Relaxed surfaces of Ru (P63/mmc)

Miller indices refer to the conventional cell with roughly a = 2.7 Å, c = 4.3 Å. A slab's termination, or an adsorbate's site, needn't be the most stable one. Unless it was free, the lattice is the bulk crystal's, which may come from another functional.

A (0001) slab (Ru4), relaxed in r2SCAN:
4
Lattice="2.7043 0 0 -1.3522 2.342 0 0 0 20.8108" pbc="T T F"
Ru 0 1.561 7.279
Ru 1.352 0.781 9.331
Ru 0 1.561 11.48
Ru 1.352 0.781 13.532

A (0001) slab with CO added as an adsorbate (CORu16), relaxed in r2SCAN with the first 8 atoms held:
18
Lattice="5.4087 0 0 -2.7043 4.6841 0 0 0 20.8108" pbc="T T F"
Ru 0 1.561 6.029
Ru 2.704 1.561 6.029
Ru -1.352 3.903 6.029
Ru 1.352 3.903 6.029
Ru 1.352 0.781 8.081
Ru 4.057 0.781 8.081
Ru 0 3.123 8.081
Ru 2.704 3.123 8.081
Ru -0.004 1.564 10.218
Ru 2.708 1.564 10.218
Ru -1.352 3.899 10.218
Ru 1.352 3.903 10.214
Ru 4.056 0.791 12.255
Ru -0.009 3.117 12.255
Ru 2.713 3.117 12.255
Ru 1.352 0.78 12.403
C 1.346 0.769 14.281
O 1.341 0.761 15.432

A (0001) slab with CO added as an adsorbate (CORu16), relaxed in r2SCAN with the first 8 atoms held:
18
Lattice="5.4087 0 0 -2.7043 4.6841 0 0 0 20.8108" pbc="T T F"
Ru 0 1.561 6.029
Ru 2.704 1.561 6.029
Ru -1.352 3.903 6.029
Ru 1.352 3.903 6.029
Ru 1.352 0.781 8.081
Ru 4.057 0.781 8.081
Ru 0 3.123 8.081
Ru 2.704 3.123 8.081
Ru -0.003 1.565 10.216
Ru 2.711 1.566 10.216
Ru -1.35 3.899 10.216
Ru 1.354 3.905 10.22
Ru 1.354 0.783 12.236
Ru 4.059 0.818 12.321
Ru -0.03 3.106 12.319
Ru 2.738 3.108 12.321
C 1.352 3.905 13.709
O 1.349 3.903 14.891

A (0001) slab with CO added as an adsorbate (CORu16), relaxed in r2SCAN with the first 8 atoms held:
18
Lattice="5.4087 0 0 -2.7043 4.6841 0 0 0 20.8108" pbc="T T F"
Ru 0 1.561 6.029
Ru 2.704 1.561 6.029
Ru -1.352 3.903 6.029
Ru 1.352 3.903 6.029
Ru 1.352 0.781 8.081
Ru 4.057 0.781 8.081
Ru 0 3.123 8.081
Ru 2.704 3.123 8.081
Ru 0 1.551 10.228
Ru 2.704 1.561 10.16
Ru -1.361 3.909 10.228
Ru 1.361 3.909 10.228
Ru 1.357 0.783 12.316
Ru 4.052 0.783 12.316
Ru 0 3.123 12.252
Ru 2.704 3.118 12.316
C 0 0 13.771
O 0 0 14.947

A (0001) slab (Ru16), relaxed in HSE06+D4 with the first 8 atoms held:
16
Lattice="5.4087 0 0 -2.7043 4.6841 0 0 0 20.8108" pbc="T T F"
Ru 0 1.561 6.029
Ru 2.704 1.561 6.029
Ru -1.352 3.903 6.029
Ru 1.352 3.903 6.029
Ru 1.352 0.781 8.081
Ru 4.057 0.781 8.081
Ru 0 3.123 8.081
Ru 2.704 3.123 8.081
Ru 0 1.561 10.183
Ru 2.704 1.561 10.183
Ru -1.352 3.903 10.183
Ru 1.352 3.903 10.183
Ru 1.352 0.781 12.192
Ru 4.057 0.781 12.192
Ru 0 3.123 12.192
Ru 2.704 3.123 12.192

A (0001) slab with CO added as an adsorbate (CORu16), relaxed in HSE06+D4 with the first 8 atoms held:
18
Lattice="5.4087 0 0 -2.7043 4.6841 0 0 0 20.8108" pbc="T T F"
Ru 0 1.561 6.029
Ru 2.704 1.561 6.029
Ru -1.352 3.903 6.029
Ru 1.352 3.903 6.029
Ru 1.352 0.781 8.081
Ru 4.057 0.781 8.081
Ru 0 3.123 8.081
Ru 2.704 3.123 8.081
Ru -0.002 1.563 10.174
Ru 2.707 1.563 10.174
Ru -1.352 3.901 10.174
Ru 1.352 3.903 10.186
Ru 4.058 0.833 12.187
Ru -0.045 3.096 12.187
Ru 2.75 3.098 12.188
Ru 1.349 0.78 12.313
C 1.357 0.788 14.177
O 1.365 0.795 15.321
